Relaxed structures: Pm-3m RuAl(100) on Cmce LaOS(201)

6 cells of RuAl(100) on 1 of LaOS(201), with [001] along [010]; the film is strained by −0.5% and −0.8% in the plane and +0.8% along its normal. The learned potential PET-MAD placed the film on the substrate, for up to three pairs of terminations. DFT then relaxed up to 6 Å on each side of the interface, with the rest of the substrate held and the rest of the film rigid, and the same atoms of each slab alone.

The strained slab of Pm-3m RuAl(100) alone (24 Al and 24 Ru atoms), relaxed in r2SCAN+rVV10:
48
Lattice="5.9275 0 0 -2.9637 8.8638 0 0 0 24" pbc="T T F"
Ru 0.946 0.035 6.899
Ru 0.505 2.564 6.899
Ru 3.909 2.99 6.899
Ru 3.469 5.519 6.899
Ru 0.946 5.945 6.899
Ru 0.505 8.473 6.899
Al 5.077 1.204 8.388
Al 2.302 1.395 8.388
Al 2.113 4.158 8.388
Al -0.662 4.35 8.388
Al -0.851 7.113 8.388
Al 2.302 7.305 8.389
Ru 0.687 2.746 9.825
Ru 3.728 2.807 9.825
Ru 3.651 5.7 9.825
Ru 0.764 5.762 9.825
Ru -2.2 8.717 9.825
Ru 0.687 8.655 9.825
Al 2.222 1.319 11.333
Al 5.156 1.28 11.333
Al 2.192 4.235 11.333
Al -0.742 4.273 11.333
Al -0.771 7.19 11.333
Al 2.222 7.228 11.333
Ru 0.725 2.777 12.807
Ru 3.689 2.777 12.807
Ru 0.725 5.731 12.807
Ru 3.689 5.731 12.807
Ru -2.239 8.686 12.807
Ru 0.725 8.686 12.807
Al 2.208 1.299 14.266
Al 5.172 1.299 14.266
Al -0.756 4.254 14.266
Al 2.208 4.254 14.266
Al -0.756 7.208 14.266
Al 2.208 7.208 14.266
Ru 0.726 2.776 15.822
Ru 3.689 2.776 15.822
Ru 0.726 5.73 15.822
Ru 3.689 5.73 15.822
Ru -2.238 8.685 15.822
Ru 0.726 8.685 15.822
Al 2.208 1.301 17.106
Al 5.171 1.301 17.106
Al -0.756 4.256 17.106
Al 2.208 4.256 17.106
Al -0.756 7.21 17.106
Al 2.208 7.21 17.106

The interface (24 Al, 18 La, 18 O, 24 Ru and 18 S atoms), relaxed in r2SCAN+rVV10:
102
Lattice="5.9275 0 0 -2.9637 8.8638 0 0 0 46.08" pbc="T T F"
S 4.667 0.843 7.038
O 1.775 4.88 7.134
La 0.291 3.347 7.535
S 0.141 0.544 8.562
La 2.875 5.381 8.92
O 4.566 3.624 9.157
O 1.632 3.463 9.422
La 3.195 1.593 9.587
S 0.786 7.49 9.799
S -0.757 6.521 10.873
La 0.094 3.405 11.199
O 1.579 1.47 11.429
O 4.525 1.611 11.518
La 2.972 8.54 11.785
S 2.227 5.52 12.001
S 3.703 4.492 13.111
La 2.964 1.43 13.345
O -1.514 8.43 13.662
O 1.45 8.43 13.662
La 0 6.566 13.978
S 0.739 3.503 14.212
S -0.739 2.513 15.314
La 2.964 8.315 15.549
O -1.45 6.451 15.865
O 1.514 6.451 15.865
La 2.964 4.587 16.181
S 2.224 1.524 16.415
S 3.703 0.535 17.517
La 0 6.336 17.752
O 1.45 4.472 18.068
O 4.413 4.472 18.068
La 0 2.608 18.384
S -2.224 8.409 18.619
S 2.224 7.42 19.721
La 2.964 4.357 19.955
O 1.514 2.494 20.271
O 4.478 2.494 20.271
La 2.964 0.629 20.587
S -0.739 6.431 20.822
S 0.715 5.411 21.938
La 0.033 2.376 22.138
O 1.446 0.53 22.422
O 4.449 0.549 22.511
La 2.932 7.5 22.733
S 3.616 4.291 23.172
La 2.957 0.443 24.406
S 2.066 3.405 24.357
O -1.448 7.409 24.495
O 1.446 7.303 24.682
La -0.113 5.548 25.013
La 3.042 7.553 26.404
S 1.531 1.049 26.843
S 4.519 1.251 26.81
O -1.396 5.77 26.82
Al -1.371 5.642 28.625
Al 4.515 2.638 28.797
Al 1.556 2.662 28.836
Al 1.535 5.649 28.87
Al -1.345 8.807 28.931
Al 1.496 8.812 28.928
Ru 3.053 7.204 29.977
Ru 0.052 4.192 30.091
Ru 3.061 4.195 30.097
Ru 0.068 7.176 30.129
Ru 0.073 1.294 30.358
Ru 3.037 1.314 30.369
Al -1.423 5.708 31.634
Al 1.576 5.703 31.649
Al -1.41 8.599 31.738
Al 1.563 8.592 31.732
Al 1.549 2.83 31.754
Al 4.528 2.82 31.764
Ru 0.076 1.273 33.238
Ru 3.04 1.272 33.24
Ru 0.076 4.264 33.215
Ru 3.041 4.259 33.216
Ru 0.076 7.158 33.207
Ru 3.041 7.162 33.205
Al 1.558 2.755 34.688
Al 4.522 2.755 34.688
Al -1.405 5.709 34.688
Al 1.558 5.709 34.688
Al -1.405 8.664 34.688
Al 1.558 8.664 34.688
Ru 0.078 1.278 36.187
Ru 3.042 1.278 36.187
Ru 0.078 4.232 36.187
Ru 3.042 4.232 36.187
Ru 0.078 7.187 36.187
Ru 3.042 7.187 36.187
Al 1.56 2.755 37.665
Al 4.524 2.755 37.665
Al -1.404 5.71 37.665
Al 1.56 5.71 37.665
Al -1.404 8.665 37.665
Al 1.56 8.665 37.665
Ru 0.079 1.279 39.075
Ru 3.043 1.279 39.075
Ru 0.079 4.233 39.075
Ru 3.043 4.233 39.075
Ru 0.079 7.188 39.075
Ru 3.043 7.188 39.075

The strained slab of Pm-3m RuAl(100) alone (24 Al and 24 Ru atoms), relaxed in r2SCAN+rVV10:
48
Lattice="5.9275 0 0 -2.9637 8.8638 0 0 0 24" pbc="T T F"
Al 1.565 2.744 6.929
Al 4.529 2.744 6.929
Al -1.399 5.699 6.929
Al 1.565 5.699 6.929
Al -1.399 8.653 6.929
Al 1.565 8.653 6.929
Ru 0.083 1.267 8.176
Ru 3.047 1.267 8.176
Ru 0.083 4.221 8.176
Ru 3.047 4.221 8.176
Ru 0.083 7.176 8.176
Ru 3.047 7.176 8.176
Al 1.565 2.744 9.739
Al 4.529 2.744 9.739
Al -1.399 5.699 9.739
Al 1.565 5.699 9.739
Al -1.399 8.653 9.739
Al 1.565 8.653 9.739
Ru 0.083 1.267 11.225
Ru 3.047 1.267 11.225
Ru 0.083 4.221 11.225
Ru 3.047 4.221 11.225
Ru 0.083 7.176 11.225
Ru 3.047 7.176 11.225
Al 1.565 2.744 12.697
Al 4.529 2.744 12.697
Al -1.399 5.699 12.697
Al 1.565 5.699 12.697
Al -1.399 8.653 12.697
Al 1.565 8.653 12.697
Ru 0.085 1.267 14.196
Ru 3.048 1.267 14.196
Ru 0.085 4.222 14.196
Ru 3.048 4.222 14.196
Ru 0.084 7.176 14.196
Ru 3.048 7.176 14.196
Al 1.567 2.745 15.675
Al 4.53 2.745 15.675
Al -1.397 5.699 15.675
Al 1.567 5.699 15.675
Al -1.397 8.654 15.675
Al 1.567 8.654 15.675
Ru 0.085 1.268 17.084
Ru 3.049 1.268 17.084
Ru 0.085 4.223 17.084
Ru 3.049 4.223 17.084
Ru 0.085 7.177 17.084
Ru 3.049 7.177 17.084
